Relaxed surfaces of Tl2SiO5 (C2/c)

Miller indices refer to the conventional cell with roughly a = 14.5 Å, b = 6.7 Å, c = 10.4 Å, beta = 122.2°. A slab's termination, or an adsorbate's site, needn't be the most stable one. Unless it was free, the lattice is the bulk crystal's, which may come from another functional.

A (10-1) slab (60 O, 12 Si and 24 Tl atoms), relaxed in r2SCAN:
96
Lattice="6.8011 0 0 0 12.4839 0 0 0 29.3489" pbc="T T F"
O 1.943 3.612 7.257
O 2.764 6.17 7.34
O 1.458 9.854 7.257
O 0.636 12.412 7.34
Tl 1.84 1.573 7.728
Tl 1.56 7.815 7.728
O 3.942 0.937 8.134
O 6.26 7.179 8.134
Si 2.553 4.793 8.206
Si 0.847 11.034 8.206
O 3.981 4.314 8.887
O 6.221 10.556 8.887
Tl 5.983 5.237 9.034
Tl 4.218 11.479 9.034
O 1.488 5.151 9.411
O 1.912 11.393 9.411
O 6.262 3.09 9.769
O 3.94 9.332 9.769
O 1.964 2.181 9.928
O 1.437 8.423 9.928
Tl 4.218 2.249 10.007
Tl 5.984 8.491 10.007
Si 0.647 2.581 10.805
Si 2.754 8.823 10.805
O 4.042 0.162 10.88
O 6.159 6.404 10.88
O 0.163 1.177 11.491
Tl 1.66 5.879 11.497
O 3.238 7.419 11.491
Tl 1.74 12.121 11.497
O 1.008 3.695 11.925
O 2.393 9.936 11.925
O 4.494 2.555 12.278
O 5.708 8.797 12.278
O 3.598 5.041 12.713
O 6.603 11.283 12.713
Tl 5.091 0.394 12.776
Tl 5.11 6.636 12.776
Si 4.042 3.633 13.411
O 0.576 6.047 13.365
Si 6.159 9.875 13.411
O 2.825 12.289 13.365
Tl 0.761 3.855 14.129
Tl 2.639 10.097 14.129
O 2.842 3.09 14.374
O 5.307 3.942 14.41
O 0.559 9.332 14.374
O 4.894 10.184 14.41
O 4.894 0.884 14.939
O 5.307 7.125 14.939
O 0.559 1.736 14.975
O 2.842 7.978 14.975
Tl 2.639 0.97 15.22
Tl 0.761 7.212 15.22
Si 6.159 1.193 15.938
Si 4.042 7.435 15.938
O 0.576 5.021 15.984
O 2.825 11.263 15.984
Tl 5.11 4.431 16.573
O 3.598 6.027 16.636
Tl 5.091 10.673 16.573
O 6.603 12.269 16.636
O 5.708 2.271 17.071
O 4.494 8.513 17.071
O 2.393 1.131 17.424
O 1.008 7.373 17.424
O 3.238 3.649 17.858
Tl 1.66 5.189 17.852
O 0.163 9.891 17.858
Tl 1.74 11.431 17.852
Si 2.754 2.245 18.544
O 6.159 4.664 18.469
Si 0.647 8.487 18.544
O 4.042 10.906 18.469
Tl 5.984 2.577 19.342
Tl 4.218 8.818 19.342
O 1.437 2.645 19.421
O 1.964 8.887 19.421
O 3.94 1.736 19.58
O 6.262 7.978 19.58
O 1.488 5.917 19.938
O 1.912 12.159 19.938
Tl 5.983 5.831 20.315
Tl 4.218 12.073 20.315
O 6.221 0.512 20.462
O 3.981 6.754 20.462
Si 0.847 0.033 21.143
Si 2.553 6.275 21.143
O 6.26 3.889 21.215
O 3.942 10.13 21.215
Tl 1.56 3.252 21.621
Tl 1.84 9.494 21.621
O 2.764 4.898 22.009
O 0.636 11.14 22.009
O 1.458 1.214 22.092
O 1.943 7.456 22.092

A (001) slab (40 O, 8 Si and 16 Tl atoms), relaxed in r2SCAN:
64
Lattice="6.8011 0 0 -3.4006 7.04 0 0 0 32.2809" pbc="T T F"
O -0.148 2.933 7.071
Tl 1.653 2.402 7.687
O 4.067 4.746 7.861
O 3.222 1.292 8.358
Tl -0.69 4.595 8.369
O 1.55 4.617 8.515
O 2.906 6.997 8.729
Si 2.961 5.381 8.865
Si 2.782 0.803 9.879
O -0.983 6.271 9.893
Tl 6.011 1.373 10.215
O 1.513 1.79 10.245
O -0.619 3.49 10.406
O 3.223 4.926 10.442
O 3.937 1.159 10.962
Tl 1.702 3.676 11.404
Tl -1.664 4.99 11.698
O 6.198 0.528 12.331
O 0.504 5.052 12.557
O -1.51 6.961 12.832
O 3.627 3.916 12.896
Tl 4.116 0.192 13.034
Si 0.639 0.843 13.336
O 1.088 2.412 13.282
O 4.477 1.914 14.449
Si 4.042 3.485 14.411
Tl 0.749 4.099 14.705
O 0.24 0.41 14.861
O -1.485 4.401 14.879
O 0.576 6.27 15.107
O 2.832 3.826 15.452
Tl -1.674 6.332 15.992
Tl 5.074 0.708 16.289
O 0.569 3.214 16.829
O 2.825 0.77 17.174
O 4.885 2.639 17.402
O 3.161 6.63 17.42
Tl 2.652 2.941 17.576
O -1.076 5.126 17.832
Si -0.641 3.555 17.87
Si 2.762 6.197 18.945
O 2.313 4.628 18.999
Tl -0.716 6.848 19.247
O 4.911 0.079 19.449
O -0.226 3.124 19.385
O 2.897 1.989 19.724
O -2.798 6.512 19.95
Tl 5.064 2.05 20.582
Tl 1.698 3.364 20.877
O -0.537 5.881 21.319
O 0.177 2.114 21.838
O 4.02 3.55 21.875
O 1.888 5.25 22.036
Tl -2.611 5.667 22.066
O 4.384 0.769 22.388
Si 0.619 6.237 22.402
Si 0.44 1.659 23.416
O 0.494 0.043 23.552
O 1.85 2.423 23.765
Tl 4.091 2.445 23.912
O 0.178 5.748 23.923
O -0.666 2.294 24.42
Tl 1.747 4.638 24.594
O 3.548 4.107 25.21

A (20-1) slab (40 O, 8 Si and 16 Tl atoms), relaxed in r2SCAN:
64
Lattice="6.8011 0 0 3.4006 9.2152 0 0 0 28.0523" pbc="T T F"
O 2.459 4.845 6.883
O 2.741 2.066 7.186
Tl 3.002 6.794 7.456
O 9.801 8.956 7.515
Tl 1.648 0.365 7.795
Si 2.576 3.552 7.913
O 5.197 7.205 7.941
O 7.968 3.352 8.738
O 3.809 3.951 8.906
O 9.272 7.138 9.58
Tl 5.068 6.299 9.854
Tl 5.893 0.073 10.024
O 1.355 0.161 10.035
Si 7.35 3.372 10.236
O 3.841 0.851 10.297
O 6.126 2.31 10.375
O 6.801 4.875 10.579
Tl 4.057 3.11 10.855
O 6.496 7.582 10.958
Si 6.077 9.148 10.993
O 1.756 3.034 11.275
O 3.906 5.445 11.398
Tl 8.397 6.274 11.354
O 9.105 8.327 12.117
O 2.384 0.352 12.536
O 3.982 3.15 13.017
Tl 1.718 2.36 13.361
O 8.713 5.48 13.393
Tl 4.189 5.422 13.591
Si 9.555 8.632 13.637
O 6.604 0.978 13.823
O 6.246 6.203 13.902
O 6.999 3.659 14.229
O 3.956 7.649 14.15
Si 7.448 5.22 14.415
Tl 6.013 8.43 14.461
Tl 5.083 2.277 14.691
O 8.289 8.372 14.66
O 2.819 1.487 15.036
O 4.417 4.284 15.516
O 7.898 5.526 15.935
Tl 8.606 7.578 16.698
O 6.296 8.407 16.654
O 5.045 1.603 16.777
Si 4.125 4.704 17.059
O 3.706 6.27 17.094
Tl 2.744 1.527 17.198
O 3.401 8.977 17.474
O 7.476 2.327 17.677
Si 6.252 1.265 17.816
O 2.96 3.786 17.756
O 5.446 4.476 18.017
Tl 7.709 4.564 18.028
Tl 5.134 7.553 18.199
O 7.731 6.714 18.473
O 2.993 0.686 19.147
O 5.635 1.285 19.314
Si 4.225 1.085 20.139
O 5.004 6.647 20.112
Tl 5.153 4.272 20.258
O 7.202 4.896 20.538
Tl 7.2 7.058 20.596
O 4.061 2.57 20.867
O 7.743 9.007 21.169
